Relaxed surfaces of ThMg2Pd5 (I4/mmm)

Miller indices refer to the conventional cell with roughly a = 4.3 Å, c = 14.9 Å. A slab's termination, or an adsorbate's site, needn't be the most stable one. Unless it was free, the lattice is the bulk crystal's, which may come from another functional.

A (114) slab (8 Mg, 20 Pd and 4 Th atoms), relaxed in r2SCAN:
32
Lattice="5.9629 0 0 2.9815 9.7412 0 0 0 22.8909" pbc="T T F"
Mg 5.963 9.188 7.768
Mg 2.982 9.257 7.826
Pd 1.513 1.866 7.941
Pd 4.45 1.867 7.94
Th 5.964 4.397 7.909
Pd 2.982 4.369 8.043
Pd 4.426 6.865 8.106
Pd 7.502 6.865 8.107
Pd 4.456 9.623 10.107
Pd 7.469 9.623 10.106
Mg 5.963 7.365 10.226
Th 2.982 2.478 10.29
Pd 5.963 2.494 10.292
Mg 2.982 7.28 10.25
Pd 4.515 5.006 10.435
Pd 7.411 5.005 10.435
Pd 4.515 7.793 12.456
Pd 7.411 7.792 12.456
Pd 2.981 0.563 12.599
Th 5.962 0.579 12.601
Mg 2.981 5.518 12.64
Mg 5.963 5.433 12.665
Pd 1.507 3.175 12.784
Pd 4.457 3.175 12.784
Pd 4.424 5.933 14.784
Pd 7.5 5.933 14.785
Pd 2.981 8.43 14.848
Pd 1.469 1.191 14.95
Pd 4.495 1.19 14.951
Th 5.962 8.401 14.982
Mg 2.981 3.541 15.065
Mg 5.963 3.61 15.122

A (114) slab with C added as an adsorbate (1 C, 16 Mg, 40 Pd and 8 Th atoms), relaxed in r2SCAN with the first 32 atoms held:
65
Lattice="2.9815 9.7412 0 -11.9259 0 0 0 0 22.8909" pbc="T T F"
Mg -5.963 9.188 6.518
Mg 0 9.188 6.518
Mg -8.944 9.257 6.576
Mg -2.981 9.257 6.576
Pd -10.413 1.866 6.691
Pd -7.476 1.867 6.69
Pd -4.45 1.866 6.691
Pd -1.513 1.867 6.69
Th -5.962 4.397 6.659
Th 0.001 4.397 6.659
Pd -8.944 4.369 6.793
Pd -2.981 4.369 6.793
Pd -7.5 6.865 6.856
Pd -4.424 6.865 6.857
Pd -1.537 6.865 6.856
Pd 1.539 6.865 6.857
Pd -7.47 9.623 8.857
Pd -4.457 9.623 8.856
Pd -1.507 9.623 8.857
Pd 1.506 9.623 8.856
Th -8.944 2.478 9.04
Pd -5.963 2.494 9.042
Th -2.981 2.478 9.04
Pd 0 2.494 9.042
Mg -8.944 7.28 9
Mg -2.981 7.28 9
Mg -5.963 7.365 8.976
Mg 0 7.365 8.976
Pd -7.411 5.006 9.185
Pd -4.515 5.005 9.185
Pd -1.448 5.006 9.185
Pd 1.448 5.005 9.185
Pd -7.411 7.775 11.186
Pd -4.496 7.822 11.226
Pd -1.468 7.829 11.228
Pd 1.449 7.778 11.19
Pd -8.961 0.544 11.32
Pd -2.964 0.546 11.32
Th -5.967 0.601 11.334
Th 0.002 0.591 11.323
Mg -5.952 5.417 11.439
Mg -0.013 5.427 11.418
Mg -8.941 5.505 11.391
Mg -2.984 5.53 11.399
Pd -10.411 3.168 11.549
Pd -7.478 3.152 11.536
Pd -4.442 3.165 11.52
Pd -1.533 3.172 11.552
Pd -7.498 5.883 13.549
Pd 1.544 5.918 13.532
Pd -1.546 6.06 13.549
Pd -4.427 6.024 13.564
Pd -8.942 8.396 13.583
Pd -10.511 1.189 13.693
Pd -1.409 1.209 13.693
Pd -7.706 1.265 13.709
Pd -4.196 1.33 13.695
Th -6.081 8.336 13.727
Th 0.117 8.376 13.727
Pd -2.983 8.584 13.697
Mg -5.956 3.548 13.911
Mg -8.977 3.603 13.884
Mg -0.012 3.646 13.869
Mg -2.956 3.701 13.882
C -5.936 0.804 14.308

A (114) slab with C added as an adsorbate (1 C, 16 Mg, 40 Pd and 8 Th atoms), relaxed in r2SCAN with the first 32 atoms held:
65
Lattice="2.9815 9.7412 0 -11.9259 0 0 0 0 22.8909" pbc="T T F"
Mg -5.963 9.188 6.518
Mg 0 9.188 6.518
Mg -8.944 9.257 6.576
Mg -2.981 9.257 6.576
Pd -10.413 1.866 6.691
Pd -7.476 1.867 6.69
Pd -4.45 1.866 6.691
Pd -1.513 1.867 6.69
Th -5.962 4.397 6.659
Th 0.001 4.397 6.659
Pd -8.944 4.369 6.793
Pd -2.981 4.369 6.793
Pd -7.5 6.865 6.856
Pd -4.424 6.865 6.857
Pd -1.537 6.865 6.856
Pd 1.539 6.865 6.857
Pd -7.47 9.623 8.857
Pd -4.457 9.623 8.856
Pd -1.507 9.623 8.857
Pd 1.506 9.623 8.856
Th -8.944 2.478 9.04
Pd -5.963 2.494 9.042
Th -2.981 2.478 9.04
Pd 0 2.494 9.042
Mg -8.944 7.28 9
Mg -2.981 7.28 9
Mg -5.963 7.365 8.976
Mg 0 7.365 8.976
Pd -7.411 5.006 9.185
Pd -4.515 5.005 9.185
Pd -1.448 5.006 9.185
Pd 1.448 5.005 9.185
Pd -7.413 7.81 11.214
Pd -4.514 7.796 11.205
Pd -1.468 7.801 11.193
Pd 1.436 7.805 11.202
Pd -8.945 0.559 11.35
Th -5.96 0.6 11.348
Th 0.006 0.57 11.306
Pd -2.959 0.56 11.379
Mg -5.96 5.415 11.411
Mg -0.015 5.434 11.41
Mg -8.95 5.527 11.404
Mg -2.988 5.502 11.381
Pd -1.49 3.14 11.548
Pd -10.414 3.182 11.525
Pd -4.437 3.157 11.548
Pd -7.494 3.173 11.568
Pd -4.419 5.925 13.532
Pd -1.584 5.91 13.535
Pd 1.481 5.928 13.54
Pd -7.46 5.968 13.54
Pd -9.008 8.263 13.607
Pd -3.001 8.434 13.601
Pd -7.403 1.222 13.721
Pd -4.465 1.174 13.728
Pd -10.248 1.44 13.685
Th -0.126 8.338 13.731
Th -5.913 8.412 13.728
Pd -1.432 1.197 13.777
Mg -2.973 3.541 13.856
Mg -5.934 3.614 13.879
Mg -8.887 3.736 13.941
Mg 0.001 3.691 13.893
C -11.662 0.301 14.31

A (114) slab with C added as an adsorbate (1 C, 16 Mg, 40 Pd and 8 Th atoms), relaxed in r2SCAN with the first 32 atoms held:
65
Lattice="2.9815 9.7412 0 -11.9259 0 0 0 0 22.8909" pbc="T T F"
Mg -5.963 9.188 6.518
Mg 0 9.188 6.518
Mg -8.944 9.257 6.576
Mg -2.981 9.257 6.576
Pd -10.413 1.866 6.691
Pd -7.476 1.867 6.69
Pd -4.45 1.866 6.691
Pd -1.513 1.867 6.69
Th -5.962 4.397 6.659
Th 0.001 4.397 6.659
Pd -8.944 4.369 6.793
Pd -2.981 4.369 6.793
Pd -7.5 6.865 6.856
Pd -4.424 6.865 6.857
Pd -1.537 6.865 6.856
Pd 1.539 6.865 6.857
Pd -7.47 9.623 8.857
Pd -4.457 9.623 8.856
Pd -1.507 9.623 8.857
Pd 1.506 9.623 8.856
Th -8.944 2.478 9.04
Pd -5.963 2.494 9.042
Th -2.981 2.478 9.04
Pd 0 2.494 9.042
Mg -8.944 7.28 9
Mg -2.981 7.28 9
Mg -5.963 7.365 8.976
Mg 0 7.365 8.976
Pd -7.411 5.006 9.185
Pd -4.515 5.005 9.185
Pd -1.448 5.006 9.185
Pd 1.448 5.005 9.185
Pd -7.411 7.818 11.202
Pd -4.504 7.814 11.218
Pd -1.438 7.786 11.205
Pd 1.459 7.803 11.193
Pd -8.944 0.562 11.347
Th -5.971 0.566 11.308
Th -0.013 0.605 11.349
Pd -3.018 0.562 11.387
Mg -5.962 5.447 11.418
Mg 0.008 5.405 11.403
Mg -8.934 5.523 11.381
Mg -2.984 5.503 11.4
Pd -4.486 3.145 11.548
Pd -7.477 3.181 11.52
Pd -10.391 3.168 11.562
Pd -1.529 3.159 11.556
Pd -1.492 5.843 13.534
Pd -4.427 5.935 13.548
Pd 1.545 5.948 13.528
Pd -7.505 5.991 13.534
Pd -2.879 8.212 13.611
Pd -8.937 8.453 13.603
Pd -10.48 1.215 13.718
Pd -1.522 1.18 13.732
Pd -7.625 1.444 13.687
Th 0.11 8.341 13.73
Th -5.987 8.421 13.728
Pd -4.573 1.213 13.778
Mg -3.01 3.56 13.852
Mg -0.017 3.567 13.889
Mg -8.997 3.718 13.934
Mg -5.993 3.734 13.888
C -6.248 0.241 14.282

A (114) slab with CH3 added as an adsorbate (1 C, 3 H, 16 Mg, 40 Pd and 8 Th atoms), relaxed in r2SCAN with the first 32 atoms held:
68
Lattice="2.9815 9.7412 0 -11.9259 0 0 0 0 22.8909" pbc="T T F"
Mg -5.963 9.188 6.518
Mg 0 9.188 6.518
Mg -8.944 9.257 6.576
Mg -2.981 9.257 6.576
Pd -10.413 1.866 6.691
Pd -7.476 1.867 6.69
Pd -4.45 1.866 6.691
Pd -1.513 1.867 6.69
Th -5.962 4.397 6.659
Th 0.001 4.397 6.659
Pd -8.944 4.369 6.793
Pd -2.981 4.369 6.793
Pd -7.5 6.865 6.856
Pd -4.424 6.865 6.857
Pd -1.537 6.865 6.856
Pd 1.539 6.865 6.857
Pd -7.47 9.623 8.857
Pd -4.457 9.623 8.856
Pd -1.507 9.623 8.857
Pd 1.506 9.623 8.856
Th -8.944 2.478 9.04
Pd -5.963 2.494 9.042
Th -2.981 2.478 9.04
Pd 0 2.494 9.042
Mg -8.944 7.28 9
Mg -2.981 7.28 9
Mg -5.963 7.365 8.976
Mg 0 7.365 8.976
Pd -7.411 5.006 9.185
Pd -4.515 5.005 9.185
Pd -1.448 5.006 9.185
Pd 1.448 5.005 9.185
Pd -7.411 7.797 11.213
Pd -4.505 7.792 11.189
Pd -1.452 7.791 11.2
Pd 1.446 7.782 11.201
Th -5.96 0.591 11.339
Pd -2.985 0.556 11.339
Th -0.004 0.577 11.346
Pd -8.956 0.564 11.356
Mg -5.962 5.438 11.42
Mg 0.001 5.426 11.41
Mg -8.945 5.508 11.393
Mg -2.981 5.512 11.385
Pd -7.473 3.175 11.531
Pd -4.456 3.177 11.534
Pd -1.51 3.172 11.535
Pd -10.437 3.132 11.57
Pd -4.404 5.917 13.537
Pd -1.543 5.938 13.533
Pd 1.535 5.934 13.538
Pd -7.494 5.96 13.538
Pd -9.023 8.419 13.545
Pd -2.979 8.433 13.6
Pd -7.389 1.218 13.681
Pd -4.487 1.194 13.7
Pd -1.503 1.225 13.669
Th -5.909 8.415 13.747
Th -0.044 8.391 13.715
Pd -10.411 1.23 13.781
Mg -8.937 3.564 13.816
Mg -2.983 3.551 13.824
Mg -5.96 3.631 13.874
Mg 0.001 3.639 13.857
C -10.235 0.107 15.66
H -7.655 8.826 15.789
H -9.192 0.122 16.027
H -10.811 0.717 16.354

A (114) slab with CH3 added as an adsorbate (1 C, 3 H, 16 Mg, 40 Pd and 8 Th atoms), relaxed in r2SCAN with the first 32 atoms held:
68
Lattice="2.9815 9.7412 0 -11.9259 0 0 0 0 22.8909" pbc="T T F"
Mg -5.963 9.188 6.518
Mg 0 9.188 6.518
Mg -8.944 9.257 6.576
Mg -2.981 9.257 6.576
Pd -10.413 1.866 6.691
Pd -7.476 1.867 6.69
Pd -4.45 1.866 6.691
Pd -1.513 1.867 6.69
Th -5.962 4.397 6.659
Th 0.001 4.397 6.659
Pd -8.944 4.369 6.793
Pd -2.981 4.369 6.793
Pd -7.5 6.865 6.856
Pd -4.424 6.865 6.857
Pd -1.537 6.865 6.856
Pd 1.539 6.865 6.857
Pd -7.47 9.623 8.857
Pd -4.457 9.623 8.856
Pd -1.507 9.623 8.857
Pd 1.506 9.623 8.856
Th -8.944 2.478 9.04
Pd -5.963 2.494 9.042
Th -2.981 2.478 9.04
Pd 0 2.494 9.042
Mg -8.944 7.28 9
Mg -2.981 7.28 9
Mg -5.963 7.365 8.976
Mg 0 7.365 8.976
Pd -7.411 5.006 9.185
Pd -4.515 5.005 9.185
Pd -1.448 5.006 9.185
Pd 1.448 5.005 9.185
Pd -7.41 7.788 11.199
Pd -4.511 7.794 11.205
Pd 1.447 7.797 11.205
Pd -8.946 0.566 11.346
Pd -2.994 0.556 11.343
Th 0.006 0.58 11.344
Pd -1.459 7.75 11.25
Th -5.964 0.577 11.356
Mg -5.976 5.428 11.402
Mg 0 5.434 11.425
Mg -8.943 5.513 11.389
Mg -2.984 5.508 11.391
Pd -10.434 3.182 11.545
Pd -7.48 3.167 11.524
Pd -4.454 3.185 11.536
Pd -1.491 3.169 11.521
Pd -7.492 5.936 13.54
Pd -4.48 5.977 13.505
Pd 1.562 5.958 13.52
Pd -1.557 5.956 13.592
Pd -8.94 8.431 13.602
Pd -3.003 8.466 13.596
Pd -10.482 1.22 13.702
Pd -7.44 1.203 13.705
Pd -4.503 1.206 13.713
Pd -1.454 1.174 13.683
Th -5.997 8.445 13.721
Th 0.007 8.434 13.721
Mg -8.965 3.549 13.811
Mg -2.956 3.526 13.769
Mg -5.983 3.601 13.844
Mg -0.022 3.651 13.89
C -1.676 4.693 15.48
H -2.509 4.081 15.868
H -0.785 4.223 15.928
H -1.794 5.635 16.023
